Relaxed point defects in SrCaLaBiO6 (Pc)

Each is one defect in a periodic cell, named by the atoms that it adds and removes. Nearby atoms may have rearranged, and its site needn't be the most stable one. Unless it was free, the lattice is the bulk crystal's, which may come from another functional.

O in place of one La atom (Bi8Ca8La7O49Sr8, charge -5), loosely relaxed in r2SCAN:
80
Lattice="-11.696 0 0.0186 -5.8469 6.0679 -8.3902 -5.8469 -6.0679 -8.3902" pbc="T T T"
O -19.315 -0.303 -15.151
O -13.486 -0.256 -15.127
Bi -20.38 1.488 -14.672
Ca -17.453 -1.499 -14.638
Ca -11.603 -1.526 -14.625
O -10.319 0.295 -14.33
O -16.328 0.419 -14.228
O -19.631 1.279 -12.68
O -14.214 1.336 -12.654
Sr -14.566 -1.175 -12.552
Sr -8.85 -1.15 -12.552
La -17.283 1.846 -12.599
O -12.203 -1.968 -12.47
O -18.135 -1.857 -12.458
O -15.808 -2.727 -10.977
O -16.441 0.226 -11.025
O -15.803 3.347 -10.947
O -9.846 -2.679 -10.798
O -10.482 0.127 -10.821
Bi -11.618 -1.56 -10.49
Bi -17.468 -1.535 -10.486
Ca -8.742 1.518 -10.547
O -9.461 3.599 -10.532
Bi -17.483 4.513 -10.458
Ca -14.494 1.491 -10.443
Bi -11.584 4.412 -10.4
O -13.391 -0.475 -10.063
O -18.549 -3.268 -9.957
O -12.765 -3.272 -9.969
O -7.493 -0.427 -10.013
O -18.476 2.725 -9.966
O -12.951 2.792 -9.536
La -8.697 -1.897 -8.473
O -16.703 -1.271 -8.537
O -16.781 4.767 -8.475
Sr -11.703 -4.964 -8.428
La -14.419 -1.955 -8.379
O -11.03 -1.381 -8.432
Sr -11.717 1.12 -8.361
Sr -5.888 1.141 -8.373
La -14.42 4.233 -8.365
La -8.637 4.201 -8.427
Sr -5.865 -4.916 -8.307
O -15.164 -4.289 -8.317
O -9.32 -4.308 -8.292
O -9.342 1.802 -8.279
O -10.813 4.838 -8.305
O -15.25 1.822 -8.221
O -7.179 -3.263 -6.962
O -7.705 -0.258 -6.964
O -13.482 -0.248 -6.922
O -12.771 -3.497 -6.739
O -7.037 2.675 -6.74
O -12.8 2.607 -6.551
Ca -5.757 -1.618 -6.39
Bi -8.703 -4.542 -6.279
Ca -11.69 -1.539 -6.263
Bi -14.545 1.476 -6.271
Bi -8.719 1.483 -6.311
O -15.335 -2.639 -6.146
O -4.552 0.344 -5.858
O -9.867 -2.804 -5.816
O -10.455 0.361 -5.809
O -9.832 3.188 -5.697
O -3.974 3.151 -5.649
O -6.511 -0.903 -4.354
O -5.572 -2.094 -4.288
O -13.798 1.121 -4.287
O -8.101 1.231 -4.311
Sr -3.073 -1.284 -4.174
Sr -8.876 -1.232 -4.195
La -5.72 1.612 -4.165
La -11.534 1.854 -4.227
O -12.272 -1.862 -4.066
O -10.618 0.217 -2.69
O -4.706 0.423 -2.576
Ca -8.733 1.441 -2.082
Ca -2.814 1.459 -2.103
O -1.55 -0.347 -1.504
O -7.663 -0.365 -1.427

O in place of one La atom (Bi8Ca8La7O49Sr8, charge -2, atomic moments summing to 0.9 μB), loosely relaxed in r2SCAN:
80
Lattice="-11.696 0 0.0186 -5.8469 6.0679 -8.3902 -5.8469 -6.0679 -8.3902" pbc="T T T"
O -19.312 -0.288 -15.234
O -13.512 -0.278 -15.171
Ca -17.463 -1.502 -14.639
Ca -11.621 -1.476 -14.604
Bi -20.402 1.488 -14.638
O -10.29 0.26 -14.291
O -16.345 0.437 -14.281
O -19.598 1.253 -12.677
O -14.185 1.308 -12.682
Sr -14.608 -1.191 -12.559
La -17.273 1.814 -12.612
O -12.263 -1.957 -12.468
O -18.093 -1.842 -12.47
Sr -8.837 -1.196 -12.542
O -15.81 -2.751 -10.956
O -16.421 0.25 -10.984
O -9.997 -2.849 -10.95
O -15.781 3.35 -10.877
O -10.434 0.049 -10.83
O -9.734 3.544 -10.663
Ca -8.762 1.489 -10.553
Bi -11.63 -1.572 -10.484
Bi -17.464 -1.528 -10.484
Ca -14.427 1.508 -10.488
Bi -17.472 4.522 -10.447
Bi -11.518 4.497 -10.247
O -18.587 -3.254 -9.979
O -13.36 -0.446 -9.998
O -7.48 -0.411 -10.008
O -12.783 -3.268 -9.945
O -18.61 2.824 -9.908
O -12.746 2.911 -9.688
La -8.662 -1.879 -8.463
O -16.705 -1.286 -8.522
O -16.785 4.773 -8.456
La -14.412 -1.955 -8.369
O -10.998 -1.414 -8.441
Sr -11.697 1.101 -8.355
Sr -17.531 1.174 -8.385
La -8.519 4.163 -8.367
Sr -5.839 -4.88 -8.342
Sr -11.689 -4.842 -8.316
O -15.111 -4.324 -8.31
O -9.309 -4.277 -8.306
O -9.335 1.822 -8.287
O -15.123 1.856 -8.259
La -14.48 4.242 -8.317
O -10.803 4.882 -8.349
O -7.158 -3.275 -6.949
O -13.507 -0.284 -6.852
O -7.684 -0.275 -6.928
O -12.846 -3.42 -6.705
O -7.022 2.689 -6.745
O -12.832 2.637 -6.619
Ca -5.733 -1.656 -6.416
Bi -8.695 -4.545 -6.295
Ca -11.662 -1.528 -6.267
Bi -14.538 1.468 -6.264
Bi -8.699 1.481 -6.31
O -15.462 -2.692 -6.015
O -9.859 -2.816 -5.808
O -4.577 0.349 -5.828
O -10.442 0.373 -5.796
O -9.825 3.189 -5.725
O -3.993 3.157 -5.713
O -6.489 -0.864 -4.412
O -13.815 1.149 -4.279
O -8.035 1.234 -4.317
Sr -14.626 -1.288 -4.195
Sr -8.963 -1.208 -4.203
La -5.677 1.778 -4.187
La -11.526 1.871 -4.205
O -12.202 -1.866 -4.059
O -6.118 -2.12 -4.03
O -10.583 0.219 -2.649
O -4.753 0.199 -2.595
Ca -8.688 1.444 -2.099
Ca -2.834 1.43 -2.091
O -7.455 -0.464 -1.617
O -1.595 -0.391 -1.543

O in place of one La atom (Bi8Ca8La7O49Sr8, charge -4, atomic moments summing to 0.9 μB), loosely relaxed in r2SCAN:
80
Lattice="-11.696 0 0.0186 -5.8469 6.0679 -8.3902 -5.8469 -6.0679 -8.3902" pbc="T T T"
O -19.308 -0.293 -15.207
O -13.493 -0.263 -15.152
Bi -20.389 1.481 -14.656
Ca -17.457 -1.497 -14.643
Ca -11.606 -1.514 -14.615
O -10.301 0.267 -14.309
O -16.358 0.444 -14.278
O -19.613 1.256 -12.681
O -14.232 1.275 -12.664
Sr -14.574 -1.221 -12.56
La -17.267 1.829 -12.603
O -12.224 -1.963 -12.468
O -18.106 -1.855 -12.463
Sr -8.843 -1.181 -12.539
O -15.814 -2.744 -10.965
O -16.441 0.239 -10.985
O -9.917 -2.768 -10.871
O -15.803 3.331 -10.914
O -10.455 0.083 -10.815
O -9.554 3.577 -10.572
Bi -11.623 -1.579 -10.485
Bi -17.466 -1.537 -10.477
Ca -14.456 1.486 -10.472
Ca -8.749 1.497 -10.55
Bi -17.48 4.515 -10.454
Bi -11.547 4.452 -10.344
O -18.569 -3.261 -9.954
O -12.775 -3.28 -9.953
O -13.372 -0.472 -10.019
O -7.497 -0.431 -10.031
O -18.545 2.778 -9.915
O -12.857 2.837 -9.626
La -8.673 -1.891 -8.469
O -16.72 -1.288 -8.512
O -16.767 4.773 -8.473
Sr -11.692 -4.917 -8.375
O -11.007 -1.409 -8.432
Sr -11.715 1.095 -8.364
Sr -17.543 1.158 -8.373
La -14.442 4.231 -8.352
La -8.583 4.178 -8.407
Sr -5.859 -4.899 -8.311
O -15.14 -4.319 -8.313
O -9.314 -4.29 -8.295
La -14.425 -1.959 -8.35
O -9.355 1.808 -8.291
O -10.811 4.852 -8.33
O -15.168 1.833 -8.244
O -7.686 -0.243 -6.997
O -7.171 -3.265 -6.939
O -13.476 -0.268 -6.888
O -7.033 2.686 -6.763
O -12.812 -3.458 -6.729
O -12.804 2.621 -6.595
Ca -5.768 -1.611 -6.355
Bi -8.701 -4.547 -6.283
Ca -11.667 -1.54 -6.255
Bi -14.527 1.471 -6.265
Bi -8.711 1.484 -6.324
O -15.408 -2.671 -6.095
O -9.856 -2.813 -5.786
O -4.529 0.341 -5.846
O -10.443 0.361 -5.808
O -9.833 3.2 -5.742
O -3.966 3.158 -5.693
O -6.578 -0.725 -4.406
O -13.785 1.137 -4.28
O -8.116 1.308 -4.315
O -5.844 -2.012 -4.158
Sr -3.047 -1.284 -4.194
Sr -8.88 -1.221 -4.169
La -5.708 1.654 -4.172
La -11.508 1.859 -4.226
O -12.268 -1.876 -4.054
O -10.598 0.209 -2.681
O -4.712 0.327 -2.575
Ca -8.714 1.441 -2.082
Ca -2.816 1.444 -2.096
O -7.579 -0.423 -1.526
O -1.56 -0.36 -1.507

O in place of one Bi atom (Bi7Ca8La8O49Sr8, charge +1, atomic moments summing to 1.7 μB), loosely relaxed in r2SCAN:
80
Lattice="-11.696 0 0.0186 -5.8469 6.0679 -8.3902 -5.8469 -6.0679 -8.3902" pbc="T T T"
O -13.57 -0.286 -15.244
O -19.353 -0.494 -15.134
Bi -14.587 1.492 -14.699
O -16.329 0.413 -14.171
O -10.555 0.385 -14.203
Sr -20.476 -1.123 -12.78
O -13.836 1.262 -12.722
La -11.479 1.771 -12.675
O -12.245 -1.886 -12.468
Sr -14.624 -1.203 -12.516
O -19.601 1.205 -12.512
La -17.346 1.854 -12.516
O -18.037 -1.845 -12.437
O -9.924 -2.688 -10.975
O -16.419 0.278 -10.964
O -10.615 0.283 -11.025
O -15.791 3.388 -10.897
O -9.931 3.362 -10.901
O -15.739 -2.661 -10.733
Ca -8.715 -4.564 -10.461
Bi -11.589 -1.523 -10.494
Ca -14.506 1.54 -10.524
Bi -17.491 -1.507 -10.445
Ca -8.747 1.473 -10.399
O -13.312 -0.347 -10.079
O -7.487 -0.363 -9.962
O -18.609 2.864 -9.957
O -6.901 -3.223 -9.901
O -12.788 2.917 -9.912
O -12.773 -3.157 -9.821
La -14.48 -1.635 -8.522
O -16.797 -1.209 -8.459
O -10.902 -1.223 -8.491
O -16.791 4.792 -8.477
O -10.873 4.825 -8.487
La -8.609 -1.881 -8.418
Sr -11.726 1.242 -8.41
Sr -17.51 1.259 -8.396
La -14.484 4.184 -8.389
La -8.583 4.193 -8.45
Sr -11.818 -4.922 -8.265
Sr -5.822 -4.873 -8.292
O -9.387 -4.225 -8.281
O -15.065 1.763 -8.302
O -9.34 1.853 -8.217
O -15.066 -4.067 -7.992
O -13.478 -0.258 -6.849
O -7.747 -0.334 -6.782
O -7.067 -3.355 -6.729
O -13.264 -3.297 -6.719
O -7.029 2.654 -6.718
O -14.601 -3.868 -6.613
O -12.816 2.657 -6.638
Ca -5.827 -1.463 -6.322
Ca -11.608 -1.43 -6.272
Bi -14.517 1.492 -6.278
Ca -11.538 4.509 -6.259
Ca -5.826 4.543 -6.293
Bi -8.7 1.487 -6.239
O -15.478 -2.849 -6
O -4.537 0.347 -5.823
O -15.703 3.18 -5.825
O -9.932 -2.898 -5.746
O -10.408 0.37 -5.683
O -9.828 3.151 -5.591
O -13.853 1.221 -4.276
O -7.899 1.187 -4.275
Sr -8.74 -1.267 -4.224
La -5.61 1.854 -4.247
O -6.286 -1.888 -4.115
O -12.201 -1.813 -4.092
Sr -2.905 -1.209 -4.138
La -11.558 1.846 -4.149
O -4.738 0.259 -2.667
O -10.58 0.326 -2.512
Bi -11.623 -1.481 -2.086
Bi -5.76 -1.501 -2.089
Ca -8.616 1.517 -2.138
O -1.673 -0.397 -1.643
O -7.472 -0.362 -1.529

O in place of one Bi atom (Bi7Ca8La8O49Sr8, charge -1), loosely relaxed in r2SCAN:
80
Lattice="-11.696 0 0.0186 -5.8469 6.0679 -8.3902 -5.8469 -6.0679 -8.3902" pbc="T T T"
O -19.282 -0.554 -15.304
O -13.65 -0.323 -15.243
Ca -11.708 -1.505 -14.664
Bi -14.634 1.48 -14.693
O -16.377 0.422 -14.171
O -10.738 0.425 -14.242
Sr -20.424 -0.827 -13.084
O -13.863 1.262 -12.728
La -11.463 1.728 -12.708
O -12.304 -1.912 -12.457
Sr -14.672 -1.18 -12.512
La -17.501 1.83 -12.48
O -18.051 -1.823 -12.435
O -19.55 1.306 -12.445
O -9.968 -2.736 -11.002
O -10.607 0.268 -11.009
O -16.427 0.266 -10.911
O -15.762 3.425 -10.891
O -9.879 3.378 -10.84
O -15.758 -2.66 -10.743
Ca -8.72 -4.569 -10.452
Bi -11.585 -1.534 -10.504
Ca -14.515 1.568 -10.537
Bi -17.52 -1.507 -10.426
Ca -8.683 1.428 -10.436
O -13.306 -0.333 -10.096
O -6.905 -3.24 -9.893
O -18.558 2.867 -9.93
O -12.762 2.917 -9.909
O -12.791 -3.147 -9.794
O -7.46 -0.38 -9.785
La -14.474 -1.618 -8.533
O -10.922 -1.229 -8.485
La -8.577 4.164 -8.481
O -16.799 4.823 -8.455
O -10.834 4.823 -8.51
La -8.636 -1.902 -8.361
O -16.778 -1.243 -8.439
Sr -17.475 1.24 -8.377
Sr -11.709 1.221 -8.442
La -14.439 4.231 -8.365
O -9.421 -4.251 -8.286
O -15.02 1.729 -8.299
Sr -11.896 -4.977 -8.202
Sr -5.809 -4.879 -8.227
O -9.325 1.822 -8.203
O -15.094 -4.032 -8.006
O -13.488 -0.289 -6.832
O -7.106 -3.353 -6.743
O -13.297 -3.263 -6.729
O -7.748 -0.359 -6.721
O -7.007 2.622 -6.706
O -14.622 -3.863 -6.615
O -12.72 2.54 -6.574
Ca -5.821 -1.48 -6.317
Ca -11.605 -1.427 -6.255
Bi -14.496 1.488 -6.273
Ca -11.556 4.496 -6.299
Bi -8.692 1.479 -6.221
O -15.514 -2.851 -5.981
O -4.544 0.36 -5.857
O -15.672 3.204 -5.862
O -9.895 -2.844 -5.819
O -10.394 0.358 -5.656
O -9.818 3.139 -5.577
O -13.868 1.19 -4.266
O -7.877 1.191 -4.264
La -5.574 1.864 -4.258
Sr -8.719 -1.274 -4.229
La -11.578 1.86 -4.156
O -6.26 -1.885 -4.124
O -12.18 -1.757 -4.074
Sr -2.884 -1.252 -4.134
O -4.707 0.237 -2.718
O -10.573 0.353 -2.507
Ca -8.611 1.531 -2.153
Bi -11.589 -1.464 -2.066
Bi -5.736 -1.506 -2.104
O -1.672 -0.409 -1.654
O -7.442 -0.343 -1.587

O in place of one Bi atom (Bi7Ca8La8O49Sr8, charge -3), loosely relaxed in r2SCAN:
80
Lattice="-11.696 0 0.0186 -5.8469 6.0679 -8.3902 -5.8469 -6.0679 -8.3902" pbc="T T T"
O -19.356 -0.654 -15.275
O -13.773 -0.422 -15.12
Ca -11.727 -1.463 -14.695
Bi -14.654 1.463 -14.717
O -16.433 0.454 -14.181
O -10.772 0.465 -14.18
Sr -20.472 -0.875 -13.051
O -13.944 1.26 -12.706
Sr -14.651 -1.201 -12.55
La -11.57 1.737 -12.639
O -18.126 -1.86 -12.452
O -12.259 -1.86 -12.495
La -17.452 1.856 -12.48
O -19.379 1.071 -12.298
O -15.836 -2.709 -10.955
O -9.893 -2.677 -11.029
O -10.606 0.287 -10.992
O -16.442 0.237 -10.905
O -9.914 3.324 -10.915
O -15.775 3.416 -10.831
Bi -17.53 -1.541 -10.453
Bi -11.565 -1.532 -10.503
Ca -14.543 1.486 -10.485
Ca -8.726 -4.591 -10.423
Ca -8.664 1.403 -10.416
O -13.308 -0.407 -10.055
O -12.649 -3.235 -9.958
O -12.753 2.852 -9.953
O -6.9 -3.279 -9.892
O -18.55 2.861 -9.878
O -7.442 -0.409 -9.722
O -14.784 -4.188 -8.497
O -16.769 -1.398 -8.452
O -10.893 -1.246 -8.476
La -8.604 4.159 -8.464
O -10.881 4.81 -8.523
O -16.83 4.95 -8.458
La -14.453 -1.99 -8.443
Sr -17.487 1.162 -8.353
Sr -11.748 1.17 -8.436
La -14.5 4.24 -8.419
O -9.459 -4.269 -8.287
La -8.615 -1.947 -8.34
O -15.062 1.81 -8.299
O -9.361 1.814 -8.229
Sr -12.275 -4.947 -8.088
Sr -17.053 -4.656 -8.085
O -13.5 -0.279 -6.822
O -7.714 -0.338 -6.772
O -7.038 2.671 -6.789
O -7.081 -3.402 -6.716
O -12.709 2.506 -6.567
O -13.113 -3.173 -6.423
Ca -5.808 -1.473 -6.278
Bi -14.518 1.482 -6.294
Bi -8.682 1.483 -6.259
Ca -11.585 4.5 -6.299
Ca -11.595 -1.422 -6.25
O -15.494 -2.592 -6.129
O -4.629 0.44 -5.914
O -15.692 3.213 -5.874
O -9.818 -2.797 -5.843
O -10.367 0.369 -5.67
O -14.358 -3.421 -5.649
O -9.824 3.148 -5.642
O -13.921 1.215 -4.267
O -7.82 1.197 -4.348
Sr -8.759 -1.253 -4.187
La -11.595 1.866 -4.182
La -5.551 1.905 -4.235
O -6.339 -1.906 -4.121
O -12.166 -1.757 -4.054
Sr -14.583 -1.239 -4.147
O -4.698 0.194 -2.784
O -10.581 0.299 -2.622
Ca -8.641 1.516 -2.227
Bi -5.745 -1.523 -2.118
Bi -11.625 -1.448 -2.049
O -1.78 -0.495 -1.727
O -7.477 -0.414 -1.659

O in place of one Bi atom (Bi7Ca8La8O49Sr8, charge -5), loosely relaxed in r2SCAN:
80
Lattice="-11.696 0 0.0186 -5.8469 6.0679 -8.3902 -5.8469 -6.0679 -8.3902" pbc="T T T"
O -13.695 -0.336 -15.188
O -19.442 -0.899 -15.129
Ca -11.781 -1.536 -14.638
Bi -14.531 1.551 -14.612
O -10.688 0.29 -14.336
O -16.319 0.479 -14.176
Sr -20.553 -1.032 -12.925
La -11.029 1.849 -12.921
La -17.97 1.701 -12.804
O -13.746 1.284 -12.688
Sr -14.676 -1.105 -12.532
O -12.337 -1.927 -12.44
O -18.142 -1.658 -12.435
O -20.05 1.274 -12.403
O -15.902 -2.721 -11.121
O -16.505 0.349 -10.99
O -10.725 0.287 -11.011
O -9.98 -2.658 -10.921
O -9.903 3.398 -10.816
O -15.73 3.469 -10.822
Ca -14.539 1.535 -10.53
Bi -17.52 4.502 -10.533
Bi -11.63 4.53 -10.462
Ca -8.696 -4.538 -10.43
Bi -17.451 -1.468 -10.427
Bi -11.697 -1.492 -10.433
Ca -8.813 1.364 -10.303
O -18.579 -3.223 -9.951
O -18.653 2.784 -9.984
O -12.676 -3.284 -9.902
O -13.402 -0.4 -9.945
O -7.444 -0.369 -9.791
O -12.848 2.974 -9.781
O -15.276 -4.382 -8.571
O -16.712 -1.287 -8.455
O -10.826 -1.136 -8.472
La -8.58 4.184 -8.471
O -17.047 4.713 -8.484
O -10.857 4.821 -8.482
Sr -11.701 -4.944 -8.364
Sr -17.446 1.233 -8.408
Sr -11.889 1.182 -8.427
La -14.628 4.463 -8.431
Sr -5.791 -4.931 -8.307
O -9.288 -4.263 -8.257
La -8.594 -1.911 -8.341
O -15.012 1.93 -8.249
O -9.511 1.871 -8.177
La -14.521 -2.485 -7.783
O -7.105 2.696 -6.904
O -6.959 -3.393 -6.76
O -7.716 -0.227 -6.847
O -12.317 -3.21 -6.703
O -13.229 -4.354 -6.599
O -13.543 -0.324 -6.635
O -12.612 2.398 -6.401
Ca -5.831 -1.413 -6.277
Bi -8.711 1.539 -6.253
Ca -11.593 4.503 -6.307
Ca -11.466 -1.322 -6.227
Bi -14.525 1.506 -6.249
O -9.551 -2.605 -5.926
O -15.692 -2.589 -5.807
O -4.632 0.465 -5.826
O -4.086 3.155 -5.768
O -9.787 3.24 -5.641
O -10.325 0.43 -5.533
O -7.83 1.245 -4.341
Sr -2.959 -1.166 -4.153
O -13.965 1.299 -4.199
O -12.263 -1.91 -4.127
O -6.341 -1.823 -4.07
Sr -8.727 -1.176 -4.115
La -5.57 1.888 -4.119
La -11.606 1.954 -4.137
O -10.653 0.231 -2.633
O -4.72 0.26 -2.586
Ca -8.695 1.587 -2.185
O -1.74 -0.454 -1.738
O -7.463 -0.321 -1.66

O in place of one Bi atom (Bi7Ca8La8O49Sr8, charge +2, atomic moments summing to 2.4 μB), loosely relaxed in r2SCAN:
80
Lattice="-11.696 0 0.0186 -5.8469 6.0679 -8.3902 -5.8469 -6.0679 -8.3902" pbc="T T T"
O -13.555 -0.281 -15.231
O -19.346 -0.492 -15.127
Bi -14.576 1.497 -14.694
O -16.31 0.412 -14.178
O -10.543 0.362 -14.148
Sr -20.454 -1.173 -12.709
O -13.851 1.271 -12.703
La -11.559 1.849 -12.559
O -18.016 -1.859 -12.452
O -12.201 -1.829 -12.481
Sr -14.608 -1.218 -12.523
O -19.567 1.165 -12.507
La -17.295 1.857 -12.511
O -9.923 -2.678 -10.953
O -16.405 0.259 -10.967
O -10.622 0.303 -11.018
O -15.789 3.386 -10.872
O -9.938 3.37 -10.927
O -15.741 -2.68 -10.732
Bi -17.481 -1.512 -10.46
Bi -11.586 -1.513 -10.482
Ca -14.521 1.51 -10.509
Ca -8.738 1.494 -10.404
O -13.316 -0.355 -10.067
O -7.501 -0.371 -10.045
O -12.761 2.884 -9.984
O -6.917 -3.209 -9.921
O -18.613 2.891 -9.912
O -12.778 -3.157 -9.84
La -14.486 -1.648 -8.513
O -16.809 -1.221 -8.466
O -10.906 -1.23 -8.483
La -14.49 4.14 -8.452
O -16.764 4.828 -8.472
O -10.873 4.828 -8.497
La -8.61 -1.869 -8.444
Sr -17.531 1.243 -8.386
Sr -11.719 1.246 -8.392
La -8.584 4.206 -8.439
Sr -11.765 -4.902 -8.299
Sr -5.883 -4.857 -8.347
O -9.35 -4.219 -8.284
O -15.093 1.749 -8.305
O -9.33 1.861 -8.224
O -15.094 -4.105 -7.953
O -7.739 -0.326 -6.811
O -13.482 -0.245 -6.848
O -7.051 -3.363 -6.708
O -13.278 -3.344 -6.707
O -7.021 2.64 -6.693
O -12.883 2.743 -6.712
O -14.61 -3.91 -6.589
Ca -5.824 -1.465 -6.328
Ca -11.619 -1.436 -6.27
Bi -14.532 1.507 -6.279
Ca -11.51 4.516 -6.26
Ca -5.827 4.509 -6.328
Bi -8.703 1.48 -6.246
O -15.477 -2.904 -5.955
O -4.54 0.349 -5.811
O -15.712 3.186 -5.815
O -9.935 -2.903 -5.734
O -10.423 0.376 -5.708
O -9.825 3.147 -5.608
O -7.917 1.191 -4.275
O -13.835 1.25 -4.291
La -5.633 1.862 -4.252
Sr -8.749 -1.262 -4.218
Sr -2.901 -1.181 -4.154
O -6.289 -1.866 -4.118
O -12.205 -1.83 -4.081
La -11.537 1.841 -4.142
O -4.754 0.283 -2.65
O -10.578 0.316 -2.52
Bi -11.625 -1.479 -2.076
Bi -5.756 -1.484 -2.092
Ca -8.62 1.506 -2.124
Ca -2.868 1.51 -2.09
O -1.667 -0.382 -1.638
O -7.48 -0.378 -1.536

O in place of one Bi atom (Bi7Ca8La8O49Sr8, charge -2, atomic moments summing to 0.9 μB), loosely relaxed in r2SCAN:
80
Lattice="-11.696 0 0.0186 -5.8469 6.0679 -8.3902 -5.8469 -6.0679 -8.3902" pbc="T T T"
O -19.258 -0.612 -15.286
O -13.671 -0.343 -15.219
Ca -11.721 -1.487 -14.672
Bi -14.619 1.478 -14.681
O -10.704 0.414 -14.293
O -16.356 0.403 -14.151
Sr -20.423 -0.807 -13.093
La -11.366 1.822 -12.781
O -13.838 1.258 -12.725
O -12.296 -1.882 -12.47
Sr -14.667 -1.173 -12.499
La -17.496 1.828 -12.506
O -18.047 -1.818 -12.429
O -19.551 1.322 -12.428
O -9.943 -2.708 -10.989
O -10.607 0.283 -11.027
O -16.427 0.269 -10.909
O -15.781 3.408 -10.862
O -9.926 3.364 -10.881
O -15.75 -2.664 -10.722
Bi -11.582 -1.506 -10.508
Ca -14.489 1.559 -10.534
Bi -17.51 -1.509 -10.421
Ca -8.694 1.435 -10.422
O -13.327 -0.368 -10.015
O -18.583 -3.257 -9.887
O -12.736 -3.17 -9.887
O -18.566 2.868 -9.91
O -7.451 -0.377 -9.783
O -12.783 2.928 -9.831
La -14.482 -1.737 -8.45
O -10.906 -1.218 -8.486
La -8.57 4.182 -8.483
O -10.825 4.816 -8.515
O -16.828 4.889 -8.467
La -8.632 -1.928 -8.375
O -16.78 -1.283 -8.423
Sr -17.476 1.231 -8.366
Sr -11.731 1.209 -8.417
La -14.471 4.257 -8.355
Sr -11.882 -4.997 -8.259
O -9.427 -4.268 -8.279
O -15.021 1.754 -8.291
O -9.369 1.861 -8.207
Sr -17.306 -4.756 -8.145
O -14.792 -4.204 -8.135
O -14.327 -4.035 -6.768
O -7.114 -3.35 -6.766
O -13.079 -3.318 -6.801
O -13.556 -0.332 -6.774
O -7.811 -0.334 -6.766
O -7.042 2.649 -6.739
O -12.7 2.491 -6.522
Ca -11.613 -1.458 -6.278
Ca -5.872 -1.414 -6.267
Bi -14.522 1.498 -6.265
Ca -11.54 4.483 -6.302
Bi -8.718 1.493 -6.233
O -4.632 0.466 -5.884
O -15.659 3.247 -5.876
O -9.885 -2.846 -5.811
O -4.157 -2.715 -5.775
O -10.429 0.37 -5.676
O -9.828 3.138 -5.541
O -13.917 1.196 -4.259
O -7.877 1.201 -4.286
Sr -14.588 -1.301 -4.176
Sr -8.805 -1.242 -4.208
La -11.611 1.853 -4.159
La -5.586 1.902 -4.223
O -6.413 -1.855 -4.074
O -12.163 -1.77 -4.083
O -4.749 0.25 -2.694
O -10.556 0.33 -2.559
Ca -8.601 1.529 -2.163
Bi -11.609 -1.457 -2.067
Bi -5.771 -1.513 -2.1
Ca -2.876 1.482 -2.055
O -1.706 -0.432 -1.699
O -7.466 -0.349 -1.576

O in place of one Bi atom (Bi7Ca8La8O49Sr8, charge -4, atomic moments summing to 0.9 μB), loosely relaxed in r2SCAN:
80
Lattice="-11.696 0 0.0186 -5.8469 6.0679 -8.3902 -5.8469 -6.0679 -8.3902" pbc="T T T"
O -19.297 -0.645 -15.265
O -13.709 -0.348 -15.195
Ca -11.773 -1.524 -14.653
Bi -14.551 1.536 -14.628
O -10.652 0.301 -14.341
O -16.339 0.492 -14.118
Sr -20.526 -0.985 -12.942
La -11.015 1.893 -12.949
O -13.741 1.266 -12.709
La -17.801 1.702 -12.553
O -12.329 -1.931 -12.454
O -18.137 -1.648 -12.452
Sr -14.656 -1.122 -12.519
O -19.979 1.327 -12.391
O -15.909 -2.726 -11.081
O -9.945 -2.642 -10.967
O -10.725 0.288 -11.028
O -16.475 0.32 -10.942
O -15.736 3.425 -10.817
O -9.9 3.393 -10.847
Bi -11.673 -1.505 -10.452
Ca -14.481 1.514 -10.531
Bi -11.629 4.51 -10.481
Ca -8.725 -4.568 -10.418
Bi -17.489 -1.49 -10.438
Ca -8.835 1.382 -10.292
O -18.594 -3.248 -9.952
O -18.614 2.778 -9.998
O -12.634 -3.306 -9.931
O -13.414 -0.465 -9.914
O -7.473 -0.372 -9.846
O -12.822 2.948 -9.753
O -15.134 -4.271 -8.536
O -16.789 -1.277 -8.46
O -10.857 -1.188 -8.466
La -8.578 4.188 -8.477
O -16.964 4.748 -8.484
O -10.836 4.832 -8.502
La -8.607 -1.938 -8.364
Sr -17.447 1.231 -8.399
Sr -11.884 1.162 -8.372
La -14.561 4.345 -8.388
Sr -11.843 -5.014 -8.333
Sr -17.364 -4.882 -8.269
O -9.387 -4.273 -8.25
O -15.004 1.849 -8.266
O -9.521 1.889 -8.178
La -14.599 -2.255 -7.956
O -7.761 -0.246 -6.873
O -7.108 2.699 -6.899
O -6.994 -3.394 -6.804
O -12.559 -3.282 -6.657
O -13.5 -0.304 -6.638
O -12.701 2.519 -6.447
Ca -5.874 -1.404 -6.259
Bi -8.719 1.53 -6.26
Ca -11.539 4.526 -6.297
O -13.34 -4.378 -6.24
Ca -11.477 -1.389 -6.228
Bi -14.536 1.505 -6.249
O -9.612 -2.653 -5.898
O -15.705 -2.549 -5.877
O -4.66 0.496 -5.867
O -15.721 3.218 -5.821
O -10.387 0.435 -5.595
O -9.795 3.217 -5.603
O -7.83 1.21 -4.355
Sr -2.928 -1.214 -4.186
O -13.972 1.281 -4.21
O -12.217 -1.913 -4.112
O -6.379 -1.864 -4.071
Sr -8.749 -1.204 -4.115
La -11.617 1.944 -4.149
La -5.569 1.899 -4.129
O -4.744 0.244 -2.624
O -10.627 0.251 -2.633
Ca -8.671 1.569 -2.199
Bi -11.641 -1.544 -2.121
O -1.72 -0.458 -1.736
O -7.485 -0.367 -1.651
